Relaxed structures from a DFT study of the reaction O-H* + MoO2Cl2 → O-MoO2Cl* + HCl (first ligand exchange) on hydroxylated monoclinic ZrO2(001), with 7.5 bridging OH per nm²

They can include metastable forms and reference structures, such as a clean host or a free molecule. Learned potentials proposed many of the starting structures, and made any amorphous part.

A slab (H16O72Zr32), relaxed in r2SCAN+rVV10 with the first 36 atoms held:
120
Lattice="10.2553 0 0 0 10.4642 0 0 0 27.5" pbc="T T F"
H 3.344 1.965 6.001
H 8.471 1.965 6.001
H 3.344 7.197 6
H 8.47 7.197 6.002
O 3.894 1.322 6.456
O 9.021 1.323 6.457
O 3.893 6.554 6.456
O 9.021 6.554 6.457
H 0.603 0.282 6.557
H 5.73 0.278 6.562
H 0.602 5.511 6.561
H 5.73 5.51 6.561
O 4.349 3.903 6.783
O 9.478 3.904 6.783
O 4.349 9.136 6.783
O 9.477 9.136 6.783
O 1.222 0.825 7.076
O 6.349 0.824 7.077
O 1.222 6.057 7.077
O 6.349 6.056 7.077
Zr 3.026 5.014 7.702
Zr 8.153 5.014 7.702
Zr 3.026 10.246 7.702
Zr 8.154 10.246 7.702
Zr 5.121 2.435 7.93
Zr 10.249 2.435 7.93
Zr 5.122 7.667 7.93
Zr 10.249 7.667 7.93
O 1.74 3.493 8.247
O 6.868 3.492 8.246
O 1.74 8.725 8.247
O 6.868 8.724 8.246
O 3.649 1.244 9.036
O 8.777 1.244 9.037
O 3.649 6.476 9.036
O 8.777 6.476 9.037
O 4.069 3.925 9.339
O 9.196 3.925 9.339
O 4.069 9.157 9.339
O 9.196 9.157 9.339
O 0.861 1.637 9.843
O 5.989 1.638 9.843
O 0.861 6.87 9.843
O 5.989 6.87 9.843
Zr 2.497 2.8 10.24
Zr 7.624 2.8 10.241
Zr 2.496 8.032 10.24
Zr 7.624 8.032 10.241
Zr 4.759 0.224 10.676
Zr 9.886 0.224 10.676
Zr 4.759 5.456 10.676
Zr 9.886 5.456 10.675
O 1.31 4.28 10.997
O 6.438 4.28 10.996
O 1.311 9.513 10.996
O 6.438 9.513 10.996
O 3.188 1.337 11.628
O 8.315 1.336 11.628
O 3.187 6.569 11.628
O 8.315 6.568 11.628
O 3.659 3.879 11.924
O 8.786 3.878 11.924
O 3.659 9.111 11.923
O 8.787 9.11 11.923
O 0.404 0.931 12.565
O 5.531 0.931 12.565
O 0.403 6.163 12.565
O 5.531 6.163 12.565
Zr 2.092 4.993 12.877
Zr 7.22 4.993 12.877
Zr 2.092 10.225 12.877
Zr 7.22 10.225 12.877
Zr 4.348 2.424 13.314
Zr 9.476 2.424 13.314
Zr 4.348 7.656 13.314
Zr 9.476 7.656 13.314
O 0.874 3.56 13.692
O 6.001 3.56 13.692
O 0.874 8.792 13.692
O 6.002 8.791 13.692
O 2.769 1.297 14.223
O 7.896 1.297 14.223
O 2.769 6.529 14.223
O 7.897 6.529 14.223
O 3.213 3.981 14.506
O 8.34 3.981 14.506
O 3.213 9.213 14.506
O 8.34 9.214 14.506
O 5.079 1.764 15.329
O 10.207 1.763 15.328
O 5.079 6.996 15.329
O 10.207 6.996 15.329
Zr 1.72 2.783 15.615
Zr 6.847 2.783 15.615
Zr 1.719 8.015 15.615
Zr 6.847 8.015 15.615
Zr 3.805 0.22 15.86
Zr 8.933 0.22 15.859
Zr 3.805 5.453 15.86
Zr 8.933 5.453 15.86
O 0.508 4.427 16.428
O 5.635 4.427 16.428
O 0.509 9.661 16.427
O 5.636 9.659 16.427
O 2.472 1.321 16.788
O 7.6 1.322 16.788
O 2.474 6.554 16.789
O 7.6 6.554 16.788
H 1.125 4.994 16.926
H 6.253 4.995 16.925
H 1.125 10.231 16.922
H 6.253 10.227 16.925
O 2.955 3.898 17.086
O 8.082 3.898 17.086
O 2.956 9.13 17.086
O 8.083 9.13 17.086
H 3.495 3.251 17.548
H 8.622 3.251 17.547
H 3.496 8.482 17.545
H 8.622 8.482 17.547

A slab (Cl2H16MoO74Zr32), relaxed in r2SCAN+rVV10 with the first 36 atoms held:
125
Lattice="10.2553 0 0 0 10.4642 0 0 0 27.5" pbc="T T F"
H 3.344 1.965 6.001
H 8.471 1.965 6.001
H 3.344 7.197 6
H 8.47 7.197 6.002
O 3.894 1.322 6.456
O 9.021 1.323 6.457
O 3.893 6.554 6.456
O 9.021 6.554 6.457
H 0.603 0.282 6.557
H 5.73 0.278 6.562
H 0.602 5.511 6.561
H 5.73 5.51 6.561
O 4.349 3.903 6.783
O 9.478 3.904 6.783
O 4.349 9.136 6.783
O 9.477 9.136 6.783
O 1.222 0.825 7.076
O 6.349 0.824 7.077
O 1.222 6.057 7.077
O 6.349 6.056 7.077
Zr 3.026 5.014 7.702
Zr 8.153 5.014 7.702
Zr 3.026 10.246 7.702
Zr 8.154 10.246 7.702
Zr 5.121 2.435 7.93
Zr 10.249 2.435 7.93
Zr 5.122 7.667 7.93
Zr 10.249 7.667 7.93
O 1.74 3.493 8.247
O 6.868 3.492 8.246
O 1.74 8.725 8.247
O 6.868 8.724 8.246
O 3.649 1.244 9.036
O 8.777 1.244 9.037
O 3.649 6.476 9.036
O 8.777 6.476 9.037
O 4.067 3.924 9.348
O 9.198 3.924 9.344
O 4.07 9.154 9.332
O 9.196 9.154 9.334
O 0.865 1.636 9.831
O 5.993 1.638 9.836
O 0.863 6.867 9.842
O 5.988 6.869 9.847
Zr 2.49 2.804 10.243
Zr 7.622 2.804 10.244
Zr 2.499 8.029 10.237
Zr 7.625 8.031 10.237
Zr 4.761 0.223 10.663
Zr 9.881 0.226 10.666
Zr 4.764 5.454 10.688
Zr 9.894 5.454 10.68
O 1.318 4.288 11.004
O 6.443 4.283 11.001
O 1.304 9.506 10.987
O 6.436 9.509 10.989
O 3.191 1.337 11.617
O 8.316 1.339 11.626
O 3.185 6.57 11.648
O 8.318 6.569 11.637
O 8.795 3.884 11.936
O 3.655 9.11 11.906
O 8.778 9.111 11.915
O 3.657 3.888 11.95
O 0.419 0.95 12.52
O 5.536 0.936 12.541
O 0.414 6.17 12.567
O 5.532 6.158 12.576
Zr 2.099 10.245 12.842
Zr 2.096 4.997 12.905
Zr 7.234 4.991 12.902
Zr 7.21 10.219 12.872
Zr 4.372 2.424 13.311
Zr 9.483 2.415 13.311
Zr 4.335 7.647 13.313
Zr 9.434 7.634 13.306
O 0.92 3.527 13.673
O 6.031 3.547 13.678
O 0.833 8.832 13.693
O 5.965 8.803 13.69
O 2.792 1.293 14.201
O 7.904 1.292 14.211
O 7.875 6.528 14.241
O 2.741 6.532 14.283
O 8.367 3.99 14.544
O 3.188 9.22 14.463
O 8.311 9.203 14.49
O 3.263 3.984 14.583
O 0.01 1.646 15.24
O 5.114 1.726 15.275
O 5.034 6.99 15.315
O 10.173 7.006 15.279
Zr 1.633 8.084 15.52
Zr 1.726 2.736 15.583
Zr 6.881 2.764 15.597
Zr 6.821 8.017 15.634
Zr 3.847 0.202 15.819
Zr 8.932 0.191 15.848
Zr 3.847 5.459 15.919
Zr 8.904 5.489 15.966
O 0.368 4.192 16.295
O 5.573 4.326 16.361
O 5.669 9.695 16.429
O 0.508 9.671 16.458
O 2.535 1.303 16.783
O 7.633 1.313 16.785
O 2.192 6.464 16.789
O 7.477 6.551 16.784
H 1.154 10.304 16.829
O 3.001 9.013 16.924
H 6.291 10.272 16.912
H 6.094 4.783 17.046
O 7.957 3.909 17.125
O 8.122 9.09 17.059
O 2.736 3.959 17.197
H 0.706 4.489 17.152
H 8.607 8.476 17.619
H 3.262 3.34 17.715
H 8.465 3.306 17.675
H 2.914 8.934 17.882
O 4.23 5.951 18.151
Cl 10.195 6.109 18.523
Mo 2.562 6.158 18.643
O 2.535 7.649 19.416
Cl 2.33 4.616 20.306

A slab (Cl2H16MoO74Zr32), relaxed in r2SCAN+rVV10 with the first 36 atoms held:
125
Lattice="10.2553 0 0 0 10.4642 0 0 0 27.5" pbc="T T F"
H 3.344 1.965 6.001
H 8.471 1.965 6.001
H 3.344 7.197 6
H 8.47 7.197 6.002
O 3.894 1.322 6.456
O 9.021 1.323 6.457
O 3.893 6.554 6.456
O 9.021 6.554 6.457
H 0.603 0.282 6.557
H 5.73 0.278 6.562
H 0.602 5.511 6.561
H 5.73 5.51 6.561
O 4.349 3.903 6.783
O 9.478 3.904 6.783
O 4.349 9.136 6.783
O 9.477 9.136 6.783
O 1.222 0.825 7.076
O 6.349 0.824 7.077
O 1.222 6.057 7.077
O 6.349 6.056 7.077
Zr 3.026 5.014 7.702
Zr 8.153 5.014 7.702
Zr 3.026 10.246 7.702
Zr 8.154 10.246 7.702
Zr 5.121 2.435 7.93
Zr 10.249 2.435 7.93
Zr 5.122 7.667 7.93
Zr 10.249 7.667 7.93
O 1.74 3.493 8.247
O 6.868 3.492 8.246
O 1.74 8.725 8.247
O 6.868 8.724 8.246
O 3.649 1.244 9.036
O 8.777 1.244 9.037
O 3.649 6.476 9.036
O 8.777 6.476 9.037
O 4.066 3.919 9.336
O 9.197 3.921 9.332
O 4.069 9.155 9.347
O 9.192 9.155 9.354
O 0.865 1.63 9.842
O 5.996 1.627 9.834
O 0.871 6.864 9.827
O 5.999 6.86 9.815
Zr 2.496 2.799 10.239
Zr 7.626 2.796 10.237
Zr 2.492 8.038 10.247
Zr 7.613 8.036 10.245
Zr 4.767 0.224 10.682
Zr 9.892 0.224 10.689
Zr 4.753 5.462 10.661
Zr 9.891 5.458 10.66
O 1.302 4.268 10.997
O 6.425 4.265 10.992
O 1.307 9.506 11.013
O 6.439 9.511 11.017
O 3.191 1.337 11.641
O 8.317 1.341 11.646
O 3.191 6.571 11.625
O 8.323 6.572 11.616
O 3.645 3.882 11.925
O 8.78 3.883 11.905
O 3.664 9.121 11.944
O 8.781 9.125 11.966
O 0.422 6.188 12.523
O 5.57 6.22 12.48
O 0.416 0.945 12.566
O 5.555 0.962 12.552
Zr 7.223 5.024 12.836
Zr 2.08 4.989 12.878
Zr 2.106 10.224 12.911
Zr 7.224 10.236 12.914
Zr 4.301 2.395 13.312
Zr 9.468 2.419 13.309
Zr 4.36 7.64 13.311
Zr 9.504 7.652 13.315
O 0.825 3.596 13.712
O 5.927 3.636 13.705
O 0.884 8.804 13.699
O 6.02 8.806 13.704
O 2.781 6.523 14.209
O 7.924 6.535 14.201
O 2.746 1.291 14.252
O 7.883 1.31 14.275
O 3.18 3.962 14.511
O 8.302 4.007 14.451
O 3.226 9.217 14.562
O 8.379 9.218 14.621
O 5.194 6.791 15.16
O 0.022 6.909 15.248
O 5.075 1.724 15.265
O 10.173 1.748 15.308
Zr 6.765 2.878 15.494
Zr 1.696 2.788 15.643
Zr 1.743 8.008 15.599
Zr 6.854 7.965 15.58
Zr 3.82 5.433 15.846
Zr 8.967 5.446 15.836
Zr 3.787 0.246 15.994
Zr 8.963 0.253 15.952
O 5.335 9.199 16.345
O 0.37 9.503 16.393
O 0.494 4.415 16.477
O 5.61 4.378 16.498
O 7.319 1.297 16.757
O 2.412 1.363 16.805
O 2.584 6.609 16.785
O 7.727 6.618 16.794
O 8.087 3.826 16.969
O 2.94 3.914 17.09
H 6.224 4.827 17.102
H 1.107 4.899 17.055
H 0.876 9.877 17.137
O 2.736 9.193 17.172
O 7.733 9.313 17.241
H 5.541 9.331 17.277
H 3.411 3.287 17.646
H 8.556 3.292 17.622
H 3.221 8.535 17.677
H 8.23 8.729 17.829
O 5.125 0.614 18.059
Mo 6.793 0.827 18.531
Cl 9.5 0.989 18.483
O 6.787 2.287 19.348
Cl 7.036 9.736 20.194

A slab (Cl2H16MoO74Zr32), relaxed in r2SCAN+rVV10 with the first 36 atoms held:
125
Lattice="10.2553 0 0 0 10.4642 0 0 0 27.5" pbc="T T F"
H 3.344 1.965 6.001
H 8.471 1.965 6.001
H 3.344 7.197 6
H 8.47 7.197 6.002
O 3.894 1.322 6.456
O 9.021 1.323 6.457
O 3.893 6.554 6.456
O 9.021 6.554 6.457
H 0.603 0.282 6.557
H 5.73 0.278 6.562
H 0.602 5.511 6.561
H 5.73 5.51 6.561
O 4.349 3.903 6.783
O 9.478 3.904 6.783
O 4.349 9.136 6.783
O 9.477 9.136 6.783
O 1.222 0.825 7.076
O 6.349 0.824 7.077
O 1.222 6.057 7.077
O 6.349 6.056 7.077
Zr 3.026 5.014 7.702
Zr 8.153 5.014 7.702
Zr 3.026 10.246 7.702
Zr 8.154 10.246 7.702
Zr 5.121 2.435 7.93
Zr 10.249 2.435 7.93
Zr 5.122 7.667 7.93
Zr 10.249 7.667 7.93
O 1.74 3.493 8.247
O 6.868 3.492 8.246
O 1.74 8.725 8.247
O 6.868 8.724 8.246
O 3.649 1.244 9.036
O 8.777 1.244 9.037
O 3.649 6.476 9.036
O 8.777 6.476 9.037
O 4.068 3.925 9.345
O 9.199 3.924 9.341
O 4.068 9.155 9.335
O 9.197 9.155 9.333
O 0.864 1.636 9.833
O 5.989 1.642 9.843
O 0.864 6.867 9.841
O 5.985 6.874 9.849
Zr 2.492 2.803 10.242
Zr 7.623 2.804 10.243
Zr 2.498 8.03 10.239
Zr 7.625 8.032 10.236
Zr 4.76 0.222 10.666
Zr 9.882 0.226 10.668
Zr 4.763 5.454 10.685
Zr 9.894 5.453 10.678
O 1.317 4.285 11.005
O 6.449 4.293 10.988
O 1.305 9.507 10.99
O 6.439 9.514 10.985
O 3.189 1.338 11.619
O 8.315 1.338 11.627
O 8.319 6.569 11.632
O 3.182 6.57 11.653
O 3.659 3.886 11.941
O 8.797 3.881 11.93
O 3.653 9.109 11.912
O 8.781 9.112 11.912
O 0.416 0.945 12.53
O 5.526 0.922 12.554
O 5.527 6.149 12.576
O 0.413 6.168 12.565
Zr 2.099 10.242 12.848
Zr 2.094 4.995 12.902
Zr 7.235 4.992 12.892
Zr 7.212 10.22 12.869
Zr 4.37 2.428 13.307
Zr 9.483 2.417 13.312
Zr 4.333 7.64 13.319
Zr 9.444 7.641 13.302
O 6.048 3.522 13.649
O 0.915 3.53 13.677
O 0.844 8.827 13.696
O 5.973 8.788 13.676
O 2.787 1.295 14.206
O 7.902 1.294 14.213
O 7.884 6.53 14.228
O 2.726 6.532 14.3
O 8.372 3.994 14.533
O 3.195 9.216 14.48
O 8.312 9.207 14.485
O 3.257 3.998 14.557
O 10.249 1.679 15.265
O 5.095 1.756 15.292
O 5.024 6.994 15.302
O 10.183 7.004 15.277
Zr 1.645 8.078 15.541
Zr 1.733 2.741 15.589
Zr 6.874 2.769 15.592
Zr 6.813 8.014 15.618
Zr 3.839 0.21 15.823
Zr 8.922 0.197 15.849
Zr 3.815 5.461 15.925
Zr 8.909 5.485 15.936
O 0.416 4.252 16.337
O 5.604 4.383 16.3
O 0.499 9.679 16.448
O 5.669 9.702 16.399
O 2.503 1.29 16.783
O 7.617 1.315 16.784
O 7.463 6.525 16.754
H 1.143 10.329 16.796
H 6.169 4.909 16.898
O 2.23 6.49 16.857
H 6.284 10.268 16.901
O 2.986 9.049 16.96
O 8.108 9.083 17.047
O 2.837 3.932 17.146
O 7.989 3.907 17.107
H 0.886 4.609 17.1
H 8.497 3.289 17.638
H 8.612 8.481 17.606
H 3.326 3.333 17.72
H 2.815 9.095 17.91
Cl 4.589 6.309 18.474
Cl 10.047 6.452 18.47
Mo 2.21 6.492 18.836
O 2.231 7.988 19.625
O 2.141 5.246 19.967

A slab (Cl2H16MoO74Zr32), relaxed in r2SCAN+rVV10 with the first 36 atoms held:
125
Lattice="10.2553 0 0 0 10.4642 0 0 0 27.5" pbc="T T F"
H 3.344 1.965 6.001
H 8.471 1.965 6.001
H 3.344 7.197 6
H 8.47 7.197 6.002
O 3.894 1.322 6.456
O 9.021 1.323 6.457
O 3.894 6.554 6.456
O 9.021 6.554 6.456
H 0.603 0.282 6.557
H 5.73 0.278 6.562
H 0.602 5.511 6.561
H 5.73 5.51 6.561
O 4.349 3.903 6.783
O 9.478 3.904 6.783
O 4.349 9.136 6.783
O 9.477 9.136 6.783
O 1.222 0.825 7.076
O 6.349 0.824 7.078
O 1.222 6.057 7.077
O 6.349 6.056 7.077
Zr 3.026 5.014 7.702
Zr 8.153 5.014 7.702
Zr 3.026 10.246 7.702
Zr 8.154 10.246 7.702
Zr 5.121 2.435 7.93
Zr 10.249 2.435 7.93
Zr 5.122 7.667 7.93
Zr 10.249 7.667 7.93
O 1.74 3.493 8.247
O 6.868 3.492 8.246
O 1.74 8.725 8.247
O 6.868 8.724 8.246
O 3.649 1.244 9.036
O 8.777 1.244 9.037
O 3.649 6.476 9.036
O 8.777 6.476 9.036
O 4.067 3.925 9.346
O 9.198 3.924 9.341
O 4.068 9.154 9.335
O 9.196 9.155 9.334
O 0.865 1.636 9.834
O 5.99 1.642 9.842
O 0.865 6.866 9.842
O 5.985 6.873 9.848
Zr 2.491 2.804 10.242
Zr 7.623 2.804 10.243
Zr 2.498 8.03 10.239
Zr 7.625 8.032 10.236
Zr 4.76 0.222 10.666
Zr 9.881 0.226 10.668
Zr 4.763 5.454 10.685
Zr 9.894 5.454 10.678
O 1.317 4.285 11.005
O 6.448 4.292 10.989
O 1.304 9.505 10.991
O 6.438 9.512 10.986
O 3.189 1.338 11.619
O 8.315 1.338 11.627
O 8.319 6.569 11.631
O 3.183 6.57 11.654
O 3.658 3.886 11.942
O 8.796 3.882 11.93
O 3.653 9.109 11.912
O 8.78 9.112 11.913
O 0.416 0.945 12.531
O 5.527 0.924 12.551
O 0.413 6.17 12.565
O 5.529 6.152 12.574
Zr 2.098 10.241 12.849
Zr 2.094 4.995 12.902
Zr 7.234 4.992 12.891
Zr 7.211 10.219 12.87
Zr 4.369 2.427 13.307
Zr 9.483 2.416 13.312
Zr 4.333 7.64 13.319
Zr 9.444 7.64 13.303
O 0.914 3.531 13.678
O 6.044 3.527 13.651
O 0.842 8.828 13.697
O 5.971 8.791 13.679
O 2.787 1.295 14.206
O 7.901 1.292 14.213
O 7.883 6.529 14.228
O 2.727 6.531 14.3
O 8.371 3.991 14.534
O 3.194 9.215 14.481
O 8.311 9.205 14.487
O 3.256 3.997 14.559
O 10.249 1.678 15.264
O 5.097 1.752 15.288
O 5.027 6.991 15.301
O 10.183 7.003 15.278
Zr 1.645 8.078 15.541
Zr 1.732 2.741 15.589
Zr 6.873 2.769 15.591
Zr 6.812 8.016 15.62
Zr 3.838 0.21 15.823
Zr 8.921 0.198 15.85
Zr 3.815 5.461 15.926
Zr 8.907 5.486 15.935
O 0.413 4.251 16.338
O 5.598 4.372 16.308
O 5.666 9.698 16.405
O 0.497 9.676 16.45
O 2.508 1.293 16.783
O 7.621 1.321 16.785
O 7.47 6.532 16.757
H 1.141 10.324 16.801
H 6.158 4.879 16.926
O 2.232 6.492 16.857
H 6.281 10.257 16.916
O 2.984 9.051 16.96
O 2.832 3.934 17.149
O 7.984 3.912 17.11
H 0.883 4.606 17.101
O 8.104 9.09 17.052
H 8.492 3.292 17.639
H 8.609 8.486 17.608
H 3.322 3.336 17.721
H 2.817 9.094 17.911
Cl 4.591 6.31 18.47
Cl 10.05 6.448 18.475
Mo 2.21 6.488 18.837
O 2.238 7.984 19.625
O 2.15 5.243 19.969

A slab (ClH15MoO74Zr32), relaxed in r2SCAN+rVV10 with the first 36 atoms held:
123
Lattice="10.2553 0 0 0 10.4642 0 0 0 27.5" pbc="T T F"
H 3.344 1.965 6.001
H 8.471 1.965 6.001
H 3.344 7.197 6
H 8.47 7.197 6.002
O 3.894 1.322 6.456
O 9.021 1.323 6.457
O 3.893 6.554 6.456
O 9.021 6.554 6.457
H 0.603 0.282 6.557
H 5.73 0.278 6.562
H 0.602 5.511 6.561
H 5.73 5.51 6.561
O 4.349 3.903 6.783
O 9.478 3.904 6.783
O 4.349 9.136 6.783
O 9.477 9.136 6.783
O 1.222 0.825 7.076
O 6.349 0.824 7.077
O 1.222 6.057 7.077
O 6.349 6.056 7.077
Zr 3.026 5.014 7.702
Zr 8.153 5.014 7.702
Zr 3.026 10.246 7.702
Zr 8.154 10.246 7.702
Zr 5.121 2.435 7.93
Zr 10.249 2.435 7.93
Zr 5.122 7.667 7.93
Zr 10.249 7.667 7.93
O 1.74 3.493 8.247
O 6.868 3.492 8.246
O 1.74 8.725 8.247
O 6.868 8.724 8.246
O 3.649 1.244 9.036
O 8.777 1.244 9.037
O 3.649 6.476 9.036
O 8.777 6.476 9.037
O 4.071 3.924 9.345
O 9.195 3.924 9.343
O 4.07 9.156 9.335
O 9.196 9.156 9.337
O 0.862 1.641 9.843
O 5.991 1.638 9.84
O 0.86 6.872 9.842
O 5.99 6.867 9.847
Zr 2.497 2.799 10.242
Zr 7.619 2.805 10.245
Zr 2.497 8.03 10.235
Zr 7.624 8.033 10.24
Zr 4.759 0.224 10.669
Zr 9.883 0.225 10.674
Zr 4.767 5.452 10.685
Zr 9.888 5.456 10.674
O 1.321 4.292 10.985
O 6.443 4.279 11.012
O 1.308 9.512 10.988
O 6.434 9.509 10.995
O 3.19 1.337 11.625
O 8.312 1.343 11.631
O 3.192 6.57 11.628
O 8.317 6.57 11.633
O 3.662 3.88 11.942
O 8.793 3.885 11.936
O 3.655 9.114 11.911
O 8.78 9.115 11.916
O 0.396 0.927 12.556
O 5.538 0.936 12.552
O 0.41 6.157 12.557
O 5.532 6.158 12.581
Zr 2.086 4.983 12.876
Zr 7.237 4.998 12.911
Zr 2.088 10.232 12.864
Zr 7.219 10.224 12.876
Zr 4.371 2.416 13.318
Zr 9.465 2.424 13.313
Zr 9.458 7.642 13.305
Zr 4.337 7.659 13.294
O 0.916 3.504 13.648
O 6.022 3.557 13.705
O 0.866 8.797 13.686
O 5.981 8.798 13.689
O 2.785 1.287 14.217
O 7.898 1.301 14.229
O 2.761 6.52 14.22
O 7.894 6.542 14.238
O 8.368 4.001 14.547
O 3.196 9.215 14.488
O 8.325 9.218 14.492
O 3.238 3.964 14.553
O 5.103 1.736 15.307
O 10.228 1.705 15.298
O 5.02 7.006 15.321
O 10.192 7.006 15.265
Zr 1.707 2.726 15.576
Zr 6.877 2.772 15.624
Zr 1.689 8.017 15.564
Zr 6.821 8.011 15.614
Zr 3.825 5.449 15.83
Zr 3.832 0.202 15.855
Zr 8.927 0.191 15.865
Zr 8.945 5.503 15.974
O 0.592 4.382 16.281
O 5.593 4.402 16.427
O 0.514 9.641 16.421
O 5.649 9.673 16.444
O 7.407 6.491 16.75
O 2.54 1.345 16.795
O 7.573 1.266 16.787
H 6.225 5.035 16.838
O 2.341 6.437 16.767
H 1.135 10.176 16.944
H 6.281 10.277 16.884
O 2.969 9.042 17.008
O 8.107 3.849 17.069
O 8.12 9.052 17.051
O 2.863 3.963 17.208
H 8.621 8.431 17.59
H 3.325 3.33 17.771
H 8.421 3.384 17.848
H 3.281 8.547 17.769
O 9.967 6.112 17.941
Mo 1.126 5.085 18.029
O 0.674 3.748 18.957
Cl 2.542 6.014 19.634

A slab (ClH15MoO74Zr32), relaxed in r2SCAN+rVV10 with the first 36 atoms held:
123
Lattice="10.2553 0 0 0 10.4642 0 0 0 27.5" pbc="T T F"
H 3.344 1.965 6.001
H 8.471 1.965 6.001
H 3.344 7.197 6
H 8.47 7.197 6.002
O 3.894 1.322 6.456
O 9.021 1.323 6.457
O 3.893 6.554 6.456
O 9.021 6.554 6.457
H 0.603 0.282 6.557
H 5.73 0.278 6.562
H 0.602 5.511 6.561
H 5.73 5.51 6.561
O 4.349 3.903 6.783
O 9.478 3.904 6.783
O 4.349 9.136 6.783
O 9.477 9.136 6.783
O 1.222 0.825 7.076
O 6.349 0.824 7.077
O 1.222 6.057 7.077
O 6.349 6.056 7.077
Zr 3.026 5.014 7.702
Zr 8.153 5.014 7.702
Zr 3.026 10.246 7.702
Zr 8.154 10.246 7.702
Zr 5.121 2.435 7.93
Zr 10.249 2.435 7.93
Zr 5.122 7.667 7.93
Zr 10.249 7.667 7.93
O 1.74 3.493 8.247
O 6.868 3.492 8.246
O 1.74 8.725 8.247
O 6.868 8.724 8.246
O 3.649 1.244 9.036
O 8.777 1.244 9.037
O 3.649 6.476 9.036
O 8.777 6.476 9.037
O 4.07 3.925 9.346
O 9.197 3.926 9.34
O 4.07 9.156 9.334
O 9.196 9.154 9.334
O 0.86 1.643 9.842
O 5.99 1.64 9.841
O 0.858 6.875 9.845
O 5.985 6.871 9.851
Zr 2.496 2.802 10.242
Zr 7.622 2.805 10.242
Zr 2.499 8.03 10.236
Zr 7.624 8.032 10.238
Zr 4.761 0.223 10.667
Zr 9.884 0.221 10.67
Zr 4.763 5.452 10.689
Zr 9.888 5.455 10.673
O 1.327 4.301 10.983
O 6.443 4.284 11.003
O 1.311 9.51 10.986
O 6.438 9.513 10.99
O 3.191 1.337 11.62
O 8.312 1.34 11.629
O 3.184 6.571 11.645
O 8.318 6.57 11.63
O 3.66 3.882 11.944
O 8.795 3.881 11.923
O 3.659 9.111 11.909
O 8.781 9.111 11.914
O 0.396 0.913 12.547
O 5.532 0.926 12.556
O 0.405 6.151 12.571
O 5.526 6.151 12.588
Zr 2.081 4.98 12.886
Zr 7.24 4.994 12.903
Zr 2.1 10.245 12.856
Zr 7.214 10.219 12.877
Zr 4.37 2.419 13.317
Zr 9.466 2.413 13.3
Zr 9.453 7.645 13.304
Zr 4.333 7.657 13.304
O 0.939 3.467 13.615
O 6.028 3.553 13.691
O 0.867 8.805 13.693
O 5.985 8.778 13.679
O 2.792 1.288 14.209
O 7.893 1.293 14.223
O 7.907 6.532 14.23
O 2.742 6.522 14.268
O 8.377 3.985 14.519
O 3.199 9.219 14.477
O 8.323 9.213 14.488
O 3.247 3.971 14.56
O 10.223 1.686 15.275
O 5.108 1.756 15.305
O 5.016 6.996 15.329
O 10.191 7.041 15.286
Zr 1.671 8.053 15.539
Zr 1.662 2.757 15.598
Zr 6.89 2.775 15.615
Zr 6.833 7.994 15.618
Zr 3.842 0.224 15.836
Zr 3.844 5.43 15.834
Zr 8.924 0.186 15.864
Zr 8.976 5.467 15.954
O 0.583 4.398 16.182
O 5.617 4.434 16.389
O 0.523 9.665 16.436
O 5.667 9.682 16.416
O 7.416 6.472 16.736
O 7.582 1.271 16.782
O 2.56 1.352 16.79
H 6.258 5.087 16.769
O 2.317 6.424 16.866
H 1.149 10.263 16.884
H 6.295 10.286 16.862
O 3.006 9.007 16.952
O 8.131 9.039 17.048
O 8.095 3.855 17.066
O 2.904 3.998 17.23
H 8.626 8.423 17.597
H 8.585 3.322 17.705
H 3.32 3.326 17.785
O 9.981 6.108 17.943
H 3.134 8.714 17.856
Mo 1.237 5.238 18.021
Cl 0.496 3.119 18.843
O 1.986 5.634 19.481
